Relaxed point defects in Fe3Al2Si3 (P-1)

Each is one defect in a periodic cell, named by the atoms that it adds and removes. Nearby atoms may have rearranged, and its site needn't be the most stable one. Unless it was free, the lattice is the bulk crystal's, which may come from another functional.

One interstitial B atom (Al16BFe24Si24, net moment 3 μB), relaxed in r2SCAN with the lattice free:
65
Lattice="5.7891 4.2787 6.7622 -2.4841 -8.5558 -13.6437 -6.1365 -0.4066 -20.4653" pbc="T T T"
Al -5.213 -6.784 -26.956
Si -3.931 -4.748 -26.563
Fe -6.207 -4.987 -25.713
Fe -3.883 -3.677 -24.479
Si -5.022 -5.853 -24.072
Si -2.746 -5.452 -23.705
Si -2.842 -2.265 -22.875
Al -5.016 -3.857 -22.325
Si -3.916 -6.518 -21.249
Fe -1.706 -2.259 -20.904
Al -2.575 -4.489 -20.825
Fe -4.842 -4.748 -20.074
Al -3.965 -2.513 -20.118
Si -2.643 -0.473 -19.727
Fe -3.82 -6.918 -18.903
Fe -4.998 -0.696 -18.876
Al -1.493 -3.107 -18.657
Si -3.674 -4.756 -18.104
Fe -1.432 -5.629 -17.698
Fe -2.673 0.638 -17.665
Si -3.77 -1.566 -17.239
Si -1.498 -1.1 -16.93
Fe -2.566 -3.37 -16.489
Si -0.278 -4.233 -16.237
Si -1.595 2 -16.061
Al -2.433 -5.814 -15.458
Al -3.82 0.427 -15.509
Fe -0.395 -2.026 -15.262
B -1.467 -3.69 -14.69
Si -2.701 -2.098 -14.43
Fe 0.565 -4.178 -14.086
Al -1.314 -0.15 -14.053
Fe -0.453 2.024 -14.083
Fe -2.393 -6.72 -13.215
Fe -3.597 -0.44 -13.247
Si -0.304 -2.373 -12.908
Al -1.458 -4.618 -12.775
Fe -2.56 -2.597 -12.009
Al 1.055 -5.078 -11.806
Al -0.235 1.16 -11.827
Si -2.379 -0.439 -11.352
Si -1.27 -6.718 -11.214
Fe -0.158 -1.32 -10.834
Si -1.332 -3.45 -10.391
Si 0.951 -3.108 -10.058
Fe -0.207 -5.25 -9.67
Fe -1.39 0.906 -9.659
Si 0.92 0.069 -9.239
Al -1.363 -1.518 -8.679
Fe 2.178 -3.994 -8.464
Fe 0.915 2.232 -8.426
Si -0.14 -4.187 -7.582
Al 1.164 -2.113 -7.295
Fe 2.199 0.096 -7.269
Al -0.296 -0.128 -6.617
Fe -1.101 -2.373 -6.46
Si 1.036 1.855 -6.093
Al 2.036 -0.843 -5.019
Si -0.02 -2.426 -4.449
Si -0.095 0.794 -3.635
Si 2.177 1.16 -3.232
Fe 1.025 -0.995 -2.838
Fe 3.41 0.298 -1.622
Si 1.08 0.077 -0.767
Al 2.386 2.084 -0.294
